Relaxed point defects in CaPt3O6 (Cmmm)

Each is one defect in a periodic cell, named by the atoms that it adds and removes. Nearby atoms may have rearranged, and its site needn't be the most stable one. Unless it was free, the lattice is the bulk crystal's, which may come from another functional.

One interstitial Pt atom (Ca8O48Pt25, charge +1, atomic moments summing to 0.9 μB), loosely relaxed in r2SCAN:
81
Lattice="-7.2288 0 6.4563 -7.2288 0 -6.4563 0 -10.1805 0" pbc="T T T"
O -7.23 -1.647 -4.884
O -7.184 -8.516 -4.814
Pt -8.985 -7.627 -4.824
Pt -9.033 -2.539 -4.83
O -5.061 -1.108 -3.591
O -5.743 -3.804 -3.541
O -5.027 -8.77 -3.288
O -5.722 -6.405 -3.259
Pt -7.232 -5.113 -3.342
O -8.748 -3.814 -3.269
Pt -10.803 -10.158 -3.196
O -9.282 -8.876 -3.234
O -8.707 -6.425 -3.199
O -9.34 -1.343 -3.194
Ca -7.198 -0.054 -3.209
O -7.179 -8.54 -1.62
Pt -8.993 -7.655 -1.619
Pt -12.623 -7.61 -1.62
Pt -5.386 -7.608 -1.619
O -10.802 -6.757 -1.617
O -3.587 -6.729 -1.617
O -3.637 -3.707 -1.616
O -10.931 -3.429 -1.621
Pt -5.716 -3.352 -1.617
Pt -9.092 -2.617 -1.618
Pt -1.867 -2.541 -1.616
O -7.253 -1.966 -1.616
Pt -4.72 -1.152 -1.616
O -12.998 -3.768 -0.053
O -12.335 -1.251 -0.078
Pt -10.803 -10.159 -0.042
Ca -14.416 -10.147 -0.004
O -9.283 -8.878 -0.009
O -12.288 -8.826 -0.023
O -5.03 -8.772 0.044
O -2.015 -8.815 0
O -12.976 -6.388 -0.024
O -8.712 -6.42 -0.035
O -5.722 -6.406 0.026
O -1.493 -6.4 0.011
Ca -10.861 -5.089 -0.024
O -8.749 -3.812 0.028
O -1.516 -3.748 -0.006
O -9.34 -1.343 -0.037
Ca -7.198 -0.057 -0.029
Pt -7.231 -5.113 0.101
Ca -3.58 -5.13 0.061
O -2.103 -1.284 0.074
Pt -3.517 -10.052 0.235
O -5.736 -3.811 0.305
O -5.057 -1.112 0.361
O -10.84 -3.399 1.547
Pt -12.641 -2.503 1.48
O -7.186 -8.517 1.571
Pt -12.626 -7.604 1.585
Pt -8.987 -7.626 1.584
Pt -5.398 -7.606 1.632
O -10.806 -6.752 1.558
Pt -9.033 -2.538 1.596
O -3.577 -6.756 1.666
O -3.61 -3.401 1.67
Pt -5.412 -2.506 1.742
O -7.23 -1.648 1.651
Pt -10.746 -10.052 2.988
Ca -7.186 -10.149 3.223
O -9.241 -8.82 3.212
O -5.061 -8.827 3.236
O -8.724 -6.398 3.21
O -5.75 -6.39 3.247
Ca -10.812 -5.126 3.161
Ca -3.635 -5.091 3.243
O -8.745 -3.747 3.223
O -9.332 -1.287 3.158
Pt -7.255 -5.076 3.252
O -5.77 -3.771 3.271
O -5.106 -1.251 3.304
O -7.196 -8.485 4.834
Pt -9 -7.602 4.835
Pt -5.472 -2.523 4.838
O -7.307 -1.632 4.841
Pt -7.252 -5.075 6.424

One interstitial Pt atom (Ca8O48Pt25, charge -1, atomic moments summing to 0.9 μB), loosely relaxed in r2SCAN:
81
Lattice="-7.2288 0 6.4563 -7.2288 0 -6.4563 0 -10.1805 0" pbc="T T T"
O -7.291 -8.522 -4.895
O -7.215 -1.739 -4.893
Pt -9.046 -7.593 -4.819
O -5.229 -9.309 -3.87
O -5.72 -4.004 -3.503
O -5.026 -1.543 -3.477
O -5.773 -6.618 -3.259
Pt -7.225 -5.205 -3.306
Ca -3.691 -5.163 -3.253
O -8.685 -3.809 -3.26
O -9.342 -1.327 -3.252
Ca -7.332 -0.015 -3.281
Pt -10.825 -10.154 -3.186
O -9.335 -8.839 -3.203
O -8.766 -6.416 -3.17
Ca -10.852 -5.044 -3.207
O -3.63 -3.452 -1.674
Pt -9.02 -2.551 -1.65
Pt -5.396 -2.539 -1.723
O -7.212 -8.544 -1.597
Pt -1.851 -7.653 -1.608
Pt -12.669 -7.621 -1.589
Pt -9.02 -7.63 -1.585
O -10.847 -6.756 -1.615
O -3.631 -6.73 -1.561
O -10.848 -3.422 -1.62
Pt -1.852 -2.525 -1.626
O -7.211 -1.639 -1.638
Pt -4.849 -0.013 -1.611
Pt -5.392 -7.652 -1.514
O -12.997 -3.853 -0.154
O -12.344 -8.906 -0.084
O -8.766 -3.764 -0.062
O -12.323 -1.352 -0.054
Ca -7.336 -10.163 0.047
O -9.344 -8.852 0.018
O -2.055 -8.834 0.049
O -13.005 -6.381 -0.013
O -8.686 -6.372 0.025
O -1.551 -6.403 -0.004
Ca -10.852 -5.133 -0.028
Ca -3.69 -5.019 0.017
O -1.551 -3.767 -0.029
O -5.772 -3.565 0.025
O -9.336 -1.34 -0.033
Ca -14.417 -0.031 -0.002
Pt -10.826 -0.025 -0.049
Pt -7.225 -4.976 0.072
O -2.153 -1.289 0.091
O -5.024 -8.636 0.244
O -5.72 -6.178 0.264
Pt -3.56 -10.042 0.443
O -5.228 -0.865 0.635
Pt -12.691 -7.706 1.525
O -10.836 -3.519 1.544
Pt -12.67 -2.695 1.466
Pt -9.037 -7.612 1.616
O -10.88 -6.805 1.566
Pt -9.048 -2.584 1.585
Pt -1.808 -2.567 1.606
O -7.215 -8.439 1.658
O -3.606 -6.659 1.678
O -3.651 -3.373 1.654
Pt -5.463 -2.472 1.694
O -7.291 -1.656 1.66
Pt -5.44 -7.483 1.754
Pt -10.793 -0.133 2.782
O -9.384 -8.889 3.133
Ca -7.189 -10.146 3.223
O -8.78 -3.774 3.225
O -5.776 -3.796 3.231
O -9.287 -1.343 3.174
O -5.093 -8.827 3.274
O -8.78 -6.412 3.251
Pt -7.291 -5.073 3.289
O -5.116 -1.272 3.304
O -5.767 -6.325 3.375
O -7.253 -8.524 4.84
Pt -5.442 -2.557 4.809
O -7.254 -1.654 4.837
Pt -7.291 -5.105 6.389

One interstitial O atom (Ca8O49Pt24, charge +2), loosely relaxed in r2SCAN:
81
Lattice="-7.2288 0 6.4563 -7.2288 0 -6.4563 0 -10.1805 0" pbc="T T T"
O -7.25 -8.498 -4.859
Pt -5.454 -2.582 -4.868
O -7.249 -1.681 -4.851
O -5.122 -8.828 -3.353
O -9.36 -8.858 -3.264
O -5.122 -1.355 -3.337
O -9.359 -1.323 -3.252
Ca -7.208 -10.179 -3.237
O -8.731 -6.413 -3.214
O -5.762 -6.415 -3.214
Pt -7.244 -5.09 -3.201
Ca -3.642 -5.09 -3.228
O -8.729 -3.768 -3.214
O -5.762 -3.765 -3.216
O -4.218 -10.169 -1.617
O -7.242 -8.538 -1.62
Pt -5.432 -7.654 -1.619
Pt -9.051 -7.646 -1.62
Pt -1.837 -7.648 -1.62
O -10.858 -6.764 -1.616
O -3.635 -6.761 -1.616
O -10.859 -3.414 -1.62
O -3.635 -3.418 -1.619
Pt -9.05 -2.534 -1.614
Pt -5.434 -2.528 -1.616
Pt -1.836 -2.533 -1.614
O -7.242 -1.64 -1.614
O -12.347 -8.853 0.012
O -9.362 -8.857 0.016
O -2.139 -8.855 0.043
O -12.999 -6.401 -0.04
O -8.73 -6.412 -0.02
O -5.763 -6.415 -0.02
O -1.518 -6.414 -0.023
Ca -10.864 -5.089 -0.017
Pt -7.245 -5.09 -0.041
Ca -3.643 -5.09 -0.007
O -12.998 -3.778 -0.039
O -8.731 -3.767 -0.02
O -5.762 -3.766 -0.02
O -1.519 -3.769 -0.02
O -12.347 -1.327 0.024
O -9.362 -1.321 0.028
Ca -7.214 0.001 0.003
Ca -0.006 0.001 0.003
Pt -10.853 -10.179 0.094
O -5.123 -8.825 0.106
O -5.123 -1.352 0.115
O -2.139 -1.325 0.054
Pt -3.627 0.001 0.208
O -7.251 -8.497 1.617
Pt -12.683 -7.599 1.584
Pt -9.05 -7.611 1.602
Pt -5.456 -7.597 1.633
Pt -1.819 -7.61 1.615
O -10.865 -6.728 1.6
O -3.636 -6.729 1.624
O -10.864 -3.451 1.597
O -3.636 -3.45 1.62
Pt -9.049 -2.569 1.607
Pt -5.456 -2.581 1.637
Pt -1.819 -2.569 1.62
O -7.251 -1.681 1.624
Pt -10.856 -0.001 3.016
Pt -3.622 -0.001 3.142
O -9.367 -8.855 3.168
O -5.118 -8.854 3.196
O -8.748 -6.412 3.242
Ca -3.634 -5.089 3.238
O -8.747 -3.765 3.244
O -9.367 -1.325 3.18
O -5.118 -1.327 3.208
Ca -7.233 0.001 3.219
O -5.77 -6.401 3.26
Pt -7.262 -5.089 3.269
O -5.77 -3.779 3.259
O -7.251 -8.532 4.835
Pt -5.437 -7.642 4.836
Pt -5.439 -2.538 4.84
O -7.251 -1.646 4.842
Pt -7.261 -5.09 6.402

Ca in place of one O atom (Ca9O47Pt24, charge +2), loosely relaxed in r2SCAN:
80
Lattice="-7.2288 0 6.4563 -7.2288 0 -6.4563 0 -10.1805 0" pbc="T T T"
O -7.283 -8.615 -4.874
Pt -5.485 -7.777 -4.892
O -7.253 -1.645 -4.863
O -9.391 -1.33 -3.28
Pt -3.638 -0.027 -3.25
O -9.398 -8.855 -3.244
O -5.133 -8.928 -3.162
O -5.85 -6.504 -3.206
O -8.793 -6.428 -3.215
O -8.76 -3.763 -3.23
O -5.804 -3.767 -3.225
O -5.123 -1.335 -3.248
Ca -7.283 -0.014 -3.232
Pt -7.328 -5.112 -3.137
O -10.828 -3.403 -1.656
Pt -9.024 -2.509 -1.653
O -7.276 -8.54 -1.632
Pt -5.454 -7.673 -1.601
Pt -1.843 -7.697 -1.634
Pt -9.082 -7.65 -1.617
O -3.649 -6.794 -1.644
O -3.609 -3.455 -1.63
Pt -5.415 -2.556 -1.629
O -7.212 -1.649 -1.63
Pt -12.736 -7.541 -1.495
O -10.895 -6.697 -1.522
O -12.999 -3.805 -0.165
O -1.522 -6.474 -0.074
Ca -10.367 -5.015 -0.149
Pt -10.866 -10.178 -0.028
O -12.389 -8.883 -0.036
O -9.383 -8.862 -0.009
O -5.115 -8.882 0.007
O -2.155 -8.89 -0.01
O -8.629 -6.463 -0.002
O -5.73 -6.45 0.004
Pt -7.161 -5.103 -0.014
Ca -3.638 -5.126 0.005
O -5.7 -3.781 -0.03
O -1.457 -3.814 -0.026
O -8.577 -3.684 -0.039
O -2.141 -1.361 -0.021
O -12.35 -1.319 -0.05
O -9.364 -1.302 -0.014
O -5.114 -1.338 -0.026
Ca -7.241 0 -0.012
Pt -3.631 -0.029 -0.003
Ca -0.058 -0.038 -0.047
O -10.907 -6.731 1.55
Ca -12.562 -5.167 1.523
O -7.255 -8.532 1.607
Pt -9.052 -7.653 1.598
Pt -5.432 -7.662 1.633
Pt -1.83 -7.659 1.599
O -3.628 -6.774 1.614
O -10.875 -3.498 1.583
O -3.618 -3.449 1.587
Pt -5.424 -2.551 1.579
Pt -1.814 -2.574 1.587
Pt -12.686 -2.501 1.571
Pt -9.028 -2.536 1.592
O -7.237 -1.655 1.601
Ca -7.218 -10.169 3.217
Pt -3.644 -10.173 3.18
O -9.384 -8.891 3.189
O -5.106 -8.872 3.21
O -8.659 -6.474 3.218
O -5.742 -6.433 3.247
Pt -7.193 -5.103 3.196
Ca -3.7 -5.115 3.214
O -5.728 -3.767 3.183
O -8.653 -3.747 3.189
O -9.372 -1.345 3.216
O -5.118 -1.318 3.18
Ca -10.487 -5.117 3.346
O -7.254 -8.522 4.841
Pt -9.024 -2.568 4.827
Pt -5.412 -2.538 4.776
O -7.227 -1.675 4.798
Pt -7.24 -5.234 6.147

Ca in place of one O atom (Ca9O47Pt24, charge -2), loosely relaxed in r2SCAN:
80
Lattice="-7.2288 0 6.4563 -7.2288 0 -6.4563 0 -10.1805 0" pbc="T T T"
Ca -7.197 -0.04 -6.427
Ca -7.277 -7.097 -6.221
Pt -9.018 -2.513 -4.825
O -7.207 -1.65 -4.81
O -7.229 -8.664 -4.71
Pt -9.155 -7.767 -4.72
Pt -5.328 -7.694 -4.726
Ca -10.767 -5.121 -3.264
O -5.736 -3.841 -3.257
Pt -7.23 -5.183 -3.21
Ca -3.608 -5.101 -3.221
O -8.693 -3.811 -3.243
O -9.355 -1.378 -3.167
O -5.109 -1.411 -3.22
Pt -10.84 -0.062 -3.158
O -8.743 -6.518 -3.107
O -5.731 -6.515 -3.114
Pt -3.627 -0.09 -3.144
Ca -7.255 -0.031 -3.12
O -5.201 -9.179 -2.778
O -9.301 -9.116 -2.761
O -3.695 -6.775 -1.67
O -10.826 -3.445 -1.672
O -10.818 -6.673 -1.572
O -3.58 -3.429 -1.641
Pt -9.023 -2.592 -1.611
Pt -5.408 -2.6 -1.63
O -7.215 -1.729 -1.559
Pt -9.052 -7.661 -1.48
Pt -5.45 -7.699 -1.512
O -7.26 -8.536 -1.449
O -1.602 -5.876 -0.762
O -2.148 -8.74 -0.06
O -12.831 -3.727 -0.095
Pt -10.88 -10.162 0.007
Pt -3.583 -10.166 -0.015
O -12.326 -8.724 -0.014
O -5.727 -6.383 0.04
Ca -10.827 -5.076 -0.001
Pt -7.217 -5.086 0.038
Ca -3.601 -5.101 -0.021
O -8.732 -3.797 0.003
O -5.699 -3.802 -0.019
O -1.464 -3.624 0.025
O -12.354 -1.297 -0.015
O -9.388 -1.338 -0.012
O -5.067 -1.342 -0.032
O -2.076 -1.264 -0.005
Ca -7.229 -0.048 0.028
O -9.365 -8.905 0.076
O -5.12 -8.916 0.062
O -8.724 -6.37 0.078
O -7.239 -8.544 1.624
Pt -9.053 -7.654 1.613
Pt -5.409 -7.657 1.614
O -3.613 -6.763 1.564
O -10.843 -6.716 1.585
O -10.833 -3.443 1.614
O -3.584 -3.425 1.587
Pt -12.641 -2.569 1.598
Pt -9.026 -2.553 1.591
Pt -5.399 -2.557 1.569
O -7.215 -1.677 1.616
O -5.074 -8.944 3.147
O -8.722 -6.361 3.1
O -5.677 -6.368 3.14
Pt -7.184 -5.061 3.114
O -5.133 -1.317 3.13
Ca -7.198 -10.139 3.234
O -9.379 -8.942 3.223
O -8.699 -3.755 3.189
O -5.675 -3.759 3.17
O -9.306 -1.313 3.153
Pt -9.11 -7.567 4.687
O -7.231 -8.418 4.823
Pt -5.395 -7.478 4.814
Pt -9.023 -2.491 4.815
Pt -5.366 -2.497 4.781
O -7.198 -1.611 4.827
Pt -7.171 -4.762 5.854

Ca in place of one O atom (Ca9O47Pt24, charge +1, atomic moments summing to 1 μB), loosely relaxed in r2SCAN:
80
Lattice="-7.2288 0 6.4563 -7.2288 0 -6.4563 0 -10.1805 0" pbc="T T T"
O -7.286 -8.618 -4.861
Pt -5.484 -7.782 -4.863
O -7.243 -1.642 -4.868
O -9.371 -1.321 -3.276
O -9.398 -8.854 -3.24
O -5.847 -6.524 -3.174
O -8.794 -6.43 -3.216
O -8.754 -3.763 -3.232
O -5.8 -3.778 -3.224
O -5.115 -1.352 -3.239
Ca -7.262 -0.008 -3.226
Pt -3.632 -0.048 -3.209
Pt -7.326 -5.121 -3.122
O -5.147 -8.992 -3.048
O -10.826 -3.401 -1.667
Pt -9.026 -2.505 -1.657
O -7.29 -8.541 -1.609
Pt -5.455 -7.686 -1.568
Pt -1.847 -7.698 -1.633
Pt -9.092 -7.643 -1.615
O -3.655 -6.797 -1.625
O -3.605 -3.459 -1.634
Pt -5.413 -2.565 -1.63
O -7.209 -1.655 -1.626
O -10.903 -6.674 -1.546
O -12.976 -3.815 -0.18
O -12.402 -8.835 -0.052
O -1.505 -6.479 -0.078
Ca -10.398 -5.021 -0.147
O -12.352 -1.316 -0.054
Pt -10.881 -10.161 -0.034
O -9.397 -8.854 -0.009
O -5.118 -8.895 0.029
O -2.149 -8.893 -0.01
O -8.643 -6.453 0.002
O -5.731 -6.428 0.019
Pt -7.172 -5.094 -0.015
Ca -3.622 -5.124 0.003
O -5.702 -3.782 -0.027
O -1.442 -3.809 -0.032
O -8.602 -3.691 -0.046
O -2.125 -1.355 -0.025
O -9.376 -1.298 -0.017
O -5.11 -1.341 -0.031
Ca -7.249 -0.003 -0.01
Pt -3.623 -0.034 -0.006
Ca -12.598 -5.197 1.518
O -7.26 -8.535 1.605
Pt -9.06 -7.65 1.599
Pt -5.432 -7.662 1.63
Pt -1.828 -7.661 1.598
O -3.627 -6.771 1.608
O -10.909 -6.724 1.557
O -10.876 -3.504 1.587
O -3.612 -3.444 1.579
Pt -1.803 -2.569 1.581
Pt -12.679 -2.508 1.569
Pt -9.032 -2.538 1.587
Pt -5.419 -2.549 1.574
O -7.236 -1.658 1.595
Ca -7.208 -10.164 3.215
O -9.391 -8.895 3.195
O -5.1 -8.887 3.196
O -8.666 -6.473 3.217
O -5.743 -6.413 3.214
Pt -7.201 -5.096 3.174
Ca -3.693 -5.108 3.202
O -5.729 -3.765 3.174
O -8.666 -3.75 3.186
O -9.35 -1.341 3.201
O -5.114 -1.318 3.174
Pt -3.636 -0.001 3.162
Ca -10.501 -5.131 3.34
O -7.259 -8.507 4.821
Pt -9.02 -2.564 4.823
Pt -5.41 -2.537 4.77
O -7.224 -1.671 4.799
Pt -5.539 -7.48 4.927
Pt -7.207 -5.256 6.112
Ca -7.256 -0.013 6.409

Ca in place of one O atom (Ca9O47Pt24, charge -1, atomic moments summing to 0.9 μB), loosely relaxed in r2SCAN:
80
Lattice="-7.2288 0 6.4563 -7.2288 0 -6.4563 0 -10.1805 0" pbc="T T T"
Ca -7.204 -0.042 -6.432
Ca -7.277 -7.08 -6.24
Pt -9.023 -2.509 -4.812
O -7.209 -1.649 -4.811
O -7.228 -8.644 -4.724
Pt -9.158 -7.757 -4.719
Pt -5.318 -7.701 -4.729
Ca -10.771 -5.121 -3.253
O -5.737 -3.832 -3.254
Pt -7.231 -5.17 -3.202
O -8.695 -3.803 -3.237
O -9.351 -1.367 -3.16
O -5.112 -1.4 -3.215
Pt -10.842 -0.052 -3.162
Pt -3.624 -0.087 -3.159
O -8.74 -6.506 -3.111
O -5.733 -6.499 -3.128
Ca -7.247 -0.033 -3.134
O -5.166 -9.096 -2.898
O -9.313 -9.073 -2.833
O -3.697 -6.775 -1.681
O -10.825 -3.441 -1.659
Pt -12.604 -7.512 -1.628
O -10.811 -6.688 -1.556
O -3.585 -3.426 -1.633
Pt -9.021 -2.588 -1.602
Pt -5.411 -2.595 -1.623
O -7.215 -1.721 -1.562
O -7.253 -8.554 -1.475
Pt -9.042 -7.666 -1.489
Pt -5.451 -7.696 -1.531
O -1.625 -5.882 -0.757
O -2.155 -8.737 -0.059
O -12.856 -3.728 -0.094
Pt -10.868 -10.174 0.017
Pt -3.589 -10.164 -0.018
O -5.121 -8.912 0.043
O -12.315 -8.75 -0.003
O -5.733 -6.399 0.032
Ca -10.812 -5.068 0.002
Ca -3.629 -5.098 -0.018
O -8.725 -3.796 0.014
O -5.706 -3.799 -0.011
O -1.494 -3.634 0.049
O -12.349 -1.299 -0.01
O -9.379 -1.344 0
O -5.068 -1.342 -0.024
O -2.083 -1.263 0.004
Ca -7.23 -0.054 0.035
O -9.355 -8.911 0.068
O -8.717 -6.384 0.074
Pt -7.216 -5.093 0.057
O -7.235 -8.546 1.621
Pt -9.046 -7.664 1.61
Pt -5.41 -7.664 1.607
O -3.615 -6.765 1.568
O -10.839 -6.729 1.588
O -10.835 -3.442 1.617
O -3.586 -3.425 1.6
Pt -12.643 -2.564 1.601
Pt -9.025 -2.557 1.604
Pt -5.398 -2.557 1.579
O -7.215 -1.683 1.626
O -5.081 -8.952 3.124
O -8.717 -6.369 3.098
Pt -7.172 -5.074 3.132
O -5.125 -1.323 3.147
Ca -7.195 -10.149 3.237
O -9.371 -8.948 3.215
O -5.67 -6.39 3.151
Ca -10.83 -5.091 3.238
O -8.69 -3.761 3.204
O -5.67 -3.764 3.18
O -9.31 -1.329 3.182
Pt -9.112 -7.571 4.682
O -7.228 -8.426 4.83
Pt -9.027 -2.497 4.834
Pt -5.366 -2.5 4.791
O -7.199 -1.618 4.836
Pt -7.215 -4.736 5.83

Pt in place of one O atom (Ca8O47Pt25, charge +2), loosely relaxed in r2SCAN:
80
Lattice="-7.2288 0 6.4563 -7.2288 0 -6.4563 0 -10.1805 0" pbc="T T T"
Pt -7.227 -5.09 -6.435
Pt -7.229 -8.448 -5.526
O -7.228 -1.763 -4.752
Ca -7.226 -0.021 -3.265
O -9.407 -8.827 -3.226
O -5.048 -8.828 -3.226
O -8.757 -6.375 -3.193
O -5.698 -6.375 -3.194
Pt -7.228 -5.087 -3.249
Ca -10.864 -5.03 -3.189
Ca -3.591 -5.029 -3.189
O -8.722 -3.771 -3.23
O -5.733 -3.772 -3.229
O -9.368 -1.318 -3.239
O -5.087 -1.319 -3.24
O -7.228 -8.505 -1.672
Pt -12.625 -7.623 -1.577
Pt -9.039 -7.635 -1.601
Pt -5.417 -7.634 -1.602
Pt -1.832 -7.624 -1.577
O -10.841 -6.754 -1.62
O -3.615 -6.754 -1.62
O -10.804 -3.415 -1.582
O -3.651 -3.416 -1.582
Pt -12.61 -2.595 -1.643
Pt -1.844 -2.595 -1.643
Pt -9.016 -2.526 -1.622
Pt -5.438 -2.526 -1.622
O -7.227 -1.634 -1.642
Ca -7.228 -10.17 -0.032
O -12.223 -8.8 0.039
O -9.333 -8.848 0.018
O -5.122 -8.848 0.017
O -2.233 -8.8 0.039
O -8.679 -6.427 0.014
O -5.775 -6.427 0.014
O -12.868 -6.345 0.017
O -1.586 -6.345 0.016
Ca -10.76 -5.074 0.007
Pt -7.227 -5.083 -0.005
Ca -3.694 -5.074 0.007
O -12.946 -3.794 -0.004
O -1.509 -3.794 -0.003
O -8.692 -3.748 -0.02
O -5.762 -3.748 -0.02
O -12.275 -1.365 -0.009
O -2.181 -1.365 -0.009
O -9.326 -1.316 -0.004
O -5.13 -1.316 -0.004
Pt -10.805 -0.006 0.007
Pt -3.651 -0.007 0.006
O -7.227 -8.596 1.621
Pt -8.971 -7.631 1.65
Pt -5.482 -7.632 1.65
O -10.815 -3.429 1.607
O -3.64 -3.43 1.607
Pt -12.617 -2.578 1.62
Pt -1.839 -2.577 1.62
Pt -9.017 -2.541 1.601
Pt -5.438 -2.541 1.601
O -7.227 -1.633 1.596
Pt -12.43 -7.535 1.66
Pt -2.021 -7.535 1.66
O -10.645 -6.613 1.688
O -3.807 -6.614 1.688
O -8.727 -3.786 3.202
O -5.728 -3.786 3.202
O -9.364 -1.342 3.227
O -5.091 -1.342 3.227
Pt -10.822 0.001 3.245
Ca -7.227 -0.012 3.223
Pt -3.632 0.001 3.244
O -9.318 -8.862 3.267
O -5.137 -8.862 3.267
O -8.673 -6.429 3.284
O -5.782 -6.428 3.284
Pt -7.228 -5.089 3.275
O -7.227 -1.839 4.598
O -7.228 -8.512 5.087
Ca -7.228 -0.602 6.331

Pt in place of one O atom (Ca8O47Pt25, charge -2), loosely relaxed in r2SCAN:
80
Lattice="-7.2288 0 6.4563 -7.2288 0 -6.4563 0 -10.1805 0" pbc="T T T"
Ca -7.246 -10.155 -6.437
Pt -7.293 -4.655 -5.996
Pt -5.39 -2.51 -4.778
Pt -9.085 -2.432 -4.768
O -7.224 -1.604 -4.818
O -7.266 -8.559 -4.716
Pt -9.071 -7.611 -4.732
O -9.355 -8.936 -3.221
O -5.054 -8.91 -3.189
O -5.733 -6.433 -3.249
Pt -7.219 -5.082 -3.154
O -8.733 -3.766 -3.168
O -5.708 -3.78 -3.171
Ca -7.187 -0.023 -3.173
O -8.736 -6.387 -3.138
O -9.297 -1.313 -3.071
O -5.127 -1.329 -3.125
Pt -5.385 -7.641 -1.651
O -7.207 -8.526 -1.615
Pt -9.038 -7.668 -1.624
O -10.856 -6.786 -1.603
O -3.562 -6.737 -1.586
O -10.858 -3.449 -1.589
O -3.602 -3.43 -1.623
Pt -5.41 -2.568 -1.565
Pt -12.658 -2.54 -1.593
Pt -1.827 -2.48 -1.612
O -7.227 -1.706 -1.557
Pt -9.036 -2.585 -1.549
O -12.328 -8.88 -0.059
O -9.341 -8.927 -0.076
O -5.108 -8.872 -0.079
O -8.732 -6.401 -0.063
O -5.716 -6.384 -0.058
Pt -3.589 -10.129 -0.009
O -2.12 -8.74 0.016
Ca -10.896 -5.12 -0.005
Pt -7.228 -5.107 -0.015
Ca -3.608 -5.081 0.011
O -8.759 -3.843 0.025
O -5.717 -3.804 0.024
O -9.356 -1.36 0.043
O -12.349 -1.31 0.035
O -5.072 -1.324 0.03
O -2.106 -1.221 0.017
Pt -10.849 -0.034 -0.004
Ca -7.219 -0.03 -0.014
O -12.892 -3.7 0.067
O -1.618 -3.537 0.06
O -1.501 -6.06 0.513
O -7.234 -8.536 1.516
Pt -9.06 -7.68 1.496
Pt -5.418 -7.664 1.504
O -10.881 -6.768 1.528
Pt -12.694 -7.659 1.568
O -3.643 -6.742 1.639
O -10.847 -3.464 1.648
Pt -9.035 -2.607 1.623
Pt -5.425 -2.578 1.63
O -7.234 -1.719 1.571
O -3.614 -3.412 1.677
O -9.343 -9.028 2.909
O -5.089 -9.022 2.92
O -8.735 -6.49 3.104
O -5.728 -6.505 3.132
Ca -7.246 -0.053 3.143
Ca -10.81 -5.151 3.223
Pt -7.234 -5.16 3.203
Ca -3.631 -5.099 3.243
O -5.752 -3.812 3.244
O -9.331 -1.361 3.16
O -5.115 -1.366 3.21
Pt -10.837 -0.06 3.161
Pt -3.597 -0.078 3.17
O -8.715 -3.811 3.252
O -7.21 -8.665 4.727
Pt -5.342 -7.797 4.676
Pt -9.02 -7.677 4.747
O -7.23 -1.619 4.849
Pt -6.942 -6.818 6.133

Pt in place of one O atom (Ca8O47Pt25, charge +1, atomic moments summing to 0.9 μB), loosely relaxed in r2SCAN:
80
Lattice="-7.2288 0 6.4563 -7.2288 0 -6.4563 0 -10.1805 0" pbc="T T T"
Pt -7.227 -5.089 -6.432
Pt -7.227 -8.469 -5.581
O -7.227 -1.762 -4.747
Ca -7.227 0 -3.271
Pt -10.859 -10.178 -3.209
Pt -3.596 -10.178 -3.21
O -9.401 -8.827 -3.217
O -5.054 -8.827 -3.217
O -8.758 -6.371 -3.185
O -5.697 -6.371 -3.185
Pt -7.227 -5.084 -3.226
Ca -10.861 -5.038 -3.188
Ca -3.594 -5.038 -3.188
O -8.723 -3.77 -3.226
O -5.732 -3.769 -3.227
O -9.364 -1.315 -3.24
O -5.09 -1.315 -3.239
O -7.227 -8.512 -1.661
O -7.228 -1.624 -1.651
Pt -12.621 -7.622 -1.581
Pt -9.036 -7.629 -1.594
Pt -5.418 -7.629 -1.594
Pt -1.834 -7.622 -1.58
O -10.839 -6.741 -1.606
O -3.615 -6.74 -1.606
O -10.803 -3.421 -1.58
O -3.653 -3.421 -1.58
Pt -12.61 -2.6 -1.647
Pt -1.846 -2.599 -1.647
Pt -9.016 -2.524 -1.623
Pt -5.439 -2.524 -1.623
Ca -7.228 -10.172 -0.032
O -12.241 -8.81 0.039
O -9.334 -8.849 0.018
O -5.121 -8.849 0.018
O -2.214 -8.81 0.039
O -8.682 -6.421 0.02
O -5.773 -6.421 0.019
O -12.871 -6.343 0.021
O -1.583 -6.343 0.021
Ca -10.767 -5.073 0.013
Pt -7.227 -5.08 0
Ca -3.687 -5.073 0.014
O -12.946 -3.793 -0.002
O -1.508 -3.793 -0.003
O -8.694 -3.745 -0.019
O -5.761 -3.745 -0.019
O -12.275 -1.369 -0.012
O -2.18 -1.369 -0.012
O -9.325 -1.312 -0.007
O -5.13 -1.312 -0.006
Pt -10.809 -0.006 0.014
Pt -3.646 -0.006 0.013
O -7.228 -8.606 1.622
Pt -8.977 -7.632 1.647
Pt -5.479 -7.632 1.647
O -10.816 -3.43 1.613
O -3.638 -3.429 1.613
Pt -12.616 -2.576 1.623
Pt -1.838 -2.577 1.623
Pt -9.021 -2.536 1.6
Pt -5.435 -2.536 1.601
O -7.227 -1.634 1.591
Pt -12.454 -7.539 1.669
Pt -2.001 -7.539 1.669
O -10.656 -6.607 1.685
O -3.8 -6.606 1.685
O -8.729 -3.788 3.196
O -5.726 -3.788 3.196
O -9.365 -1.341 3.227
O -5.09 -1.341 3.227
Ca -7.227 -0.008 3.222
O -9.321 -8.86 3.264
O -5.134 -8.861 3.263
O -8.679 -6.426 3.278
O -5.776 -6.426 3.279
Pt -7.228 -5.091 3.264
O -7.228 -1.846 4.578
O -7.227 -8.539 5.039
Ca -7.228 -0.63 6.322
